Relaxed surfaces of Th4N5 (R-3m)

Miller indices refer to the conventional cell with roughly a = 3.8 Å, c = 36.4 Å. A slab's termination, or an adsorbate's site, needn't be the most stable one. Unless it was free, the lattice is the bulk crystal's, which may come from another functional.

A (0001) slab with N2Th2 beyond the crystal's formula (N7Th6), relaxed in r2SCAN:
13
Lattice="3.8247 0 0 -1.9124 3.3123 0 0 0 30.8808" pbc="T T F"
Th 0 0 7.924
N 0 2.208 8.336
N 0 0 10.206
Th 0 2.208 11.008
N 1.912 1.104 12.598
Th 0 0 14.043
N 0 2.208 15.44
Th 1.912 1.104 16.838
N 0 0 18.283
Th 0 2.208 19.873
N 1.912 1.104 20.675
N 0 2.208 22.545
Th 1.912 1.104 22.957
